Relaxed surfaces of ZrHf2C2 (C2/m)

Miller indices refer to the conventional cell with roughly a = 5.7 Å, b = 9.9 Å, c = 5.7 Å, beta = 109.3°. A slab's termination, or an adsorbate's site, needn't be the most stable one. Unless it was free, the lattice is the bulk crystal's, which may come from another functional.

A (10-1) slab (20 C, 20 Hf and 10 Zr atoms), relaxed in r2SCAN:
50
Lattice="6.544 0 0 0 9.8505 0 0 0 24.6375" pbc="T T F"
C 6.529 1.648 7.629
Hf 4.983 3.37 7.641
C 0.015 4.925 7.573
C 3.325 4.925 7.579
Hf 4.983 6.48 7.641
C 6.529 8.202 7.629
Zr 1.523 0 7.664
Zr 4.959 0 7.732
Hf 1.607 3.349 7.764
Hf 1.607 6.502 7.764
C 1.626 0 9.945
Hf 0.026 1.594 9.909
Hf 0.026 8.257 9.909
C 4.905 0 9.953
Hf 3.222 1.578 10.046
C 1.644 3.271 9.964
Zr 0.052 4.925 10.025
Zr 3.234 4.925 9.951
C 1.644 6.58 9.964
Hf 3.222 8.273 10.046
Hf 1.676 3.341 12.211
Hf 1.676 6.51 12.211
Zr 1.692 0 12.35
Zr 4.852 0 12.288
C 3.272 1.659 12.319
C 0 4.925 12.319
C 3.272 4.925 12.319
C 3.272 8.191 12.319
Hf 4.868 3.341 12.427
Hf 4.868 6.51 12.427
Hf 3.321 1.578 14.591
Zr 6.491 4.925 14.613
Hf 3.321 8.273 14.591
C 1.639 0 14.685
C 4.918 0 14.693
Hf 6.517 1.594 14.729
C 4.9 3.271 14.674
Zr 3.309 4.925 14.687
C 4.9 6.58 14.674
Hf 6.517 8.257 14.729
Zr 1.585 0 16.905
Hf 4.936 3.349 16.874
Hf 4.936 6.502 16.874
Zr 5.021 0 16.974
C 0.014 1.648 17.008
Hf 1.56 3.37 16.997
Hf 1.56 6.48 16.997
C 0.014 8.202 17.008
C 3.218 4.925 17.059
C 6.528 4.925 17.064

A (131) slab (20 C, 20 Hf and 10 Zr atoms), relaxed in r2SCAN:
50
Lattice="7.3421 0 0 3.0284 8.9306 0 0 0 24.4041" pbc="T T F"
C 1.815 1.879 7.54
C 6.264 0.396 7.555
Zr 7.022 2.545 7.573
C 7.728 4.81 7.585
Zr 8.476 7.125 7.645
C 6.29 7.831 7.568
Hf 4.007 1.014 7.697
Hf 2.45 4.015 7.667
Hf 5.659 5.687 7.689
Hf 4.137 8.702 7.676
Hf 6.146 0.304 9.888
C 4.044 1.119 9.892
Hf 1.927 1.924 9.935
Zr 4.76 3.388 9.899
C 2.564 4.089 9.858
Hf 7.758 4.955 9.87
C 5.555 5.587 9.872
Hf 3.326 6.224 9.941
C 8.526 7.078 9.891
Zr 6.347 7.782 9.904
Hf 4.068 1.225 12.131
C 6.233 0.379 12.194
C 1.851 1.862 12.202
C 4.811 3.345 12.21
Zr 2.627 4.051 12.151
Hf 5.453 5.507 12.178
C 3.365 6.327 12.202
Hf 8.619 7.148 12.226
Hf 6.976 2.499 12.273
Zr 4.103 8.604 12.253
Zr 6.283 0.336 14.505
Hf 1.774 1.8 14.469
C 7 2.605 14.512
Hf 4.897 3.42 14.516
Zr 7.725 4.872 14.501
C 5.546 5.576 14.513
Hf 3.404 6.43 14.463
C 8.517 7.067 14.532
Hf 6.314 7.699 14.534
C 4.166 8.565 14.547
Hf 7.036 2.71 16.707
Hf 2.593 3.952 16.728
Hf 8.413 6.968 16.715
Hf 4.28 8.64 16.738
Zr 4.021 1.179 16.831
C 4.779 3.328 16.85
C 7.782 4.824 16.837
Zr 5.596 5.53 16.759
C 6.344 7.844 16.819
C 1.887 1.845 16.864

A (001) slab (12 C, 12 Hf and 6 Zr atoms), relaxed in r2SCAN with the first 10 atoms held:
30
Lattice="5.7002 0 0 -2.8112 4.9588 0 0 0 29.7664" pbc="T T F"
C 2.384 4.091 12.876
Zr 1.437 2.466 14.24
Hf 4.264 0.679 14.309
Hf -1.512 4.044 14.309
C 0.434 0.744 15.565
C 3.306 2.391 15.565
C 0.45 4.056 15.565
Hf 2.303 0.81 16.821
Hf -0.432 2.403 16.821
Zr 2.32 3.981 16.89
C 0.518 0.889 7.796
Zr 2.47 4.24 8.81
Hf 2.307 0.85 8.935
Hf -0.398 2.426 8.935
C 4.31 0.849 10.201
C 1.441 2.474 10.221
C -1.387 4.168 10.201
Hf 3.328 2.565 11.437
Hf 0.59 4.16 11.437
Zr 0.449 0.771 11.569
C 1.374 2.358 18.245
Zr 0.432 0.742 19.64
Hf 3.183 2.318 19.667
Hf 0.447 3.912 19.667
C 2.309 0.664 20.96
C -0.562 2.336 20.96
C 2.315 3.973 20.959
Hf 4.203 0.671 22.136
Hf -1.489 3.987 22.136
Zr 1.349 2.316 22.266

A (010) slab (12 C, 12 Hf and 6 Zr atoms), relaxed in r2SCAN:
30
Lattice="5.739 0 0 -2.0083 5.3765 0 0 0 28.1568" pbc="T T F"
C 0 0 7.632
Hf 3.953 1.229 7.648
Hf -0.222 4.148 7.648
C 2.869 0 9.094
C -1.004 2.688 9.07
Zr 0.897 1.325 9.169
Zr 2.834 4.052 9.169
C 0 0 10.821
Hf 3.87 1.258 10.755
Hf -0.14 4.118 10.755
C 2.869 0 12.428
Hf 0.997 1.256 12.492
Hf 2.733 4.121 12.492
C 0 0 14.078
Zr 3.742 1.322 14.078
C 1.865 2.688 14.078
Zr -0.012 4.055 14.078
C 2.869 0 15.729
Hf 0.997 1.256 15.664
Hf 2.733 4.121 15.664
C 0 0 17.335
Hf 3.87 1.258 17.402
Hf -0.14 4.118 17.402
Zr 0.897 1.325 18.988
Zr 2.834 4.052 18.988
C 2.869 0 19.063
C -1.004 2.688 19.086
C 0 0 20.525
Hf 3.953 1.229 20.509
Hf -0.222 4.148 20.509
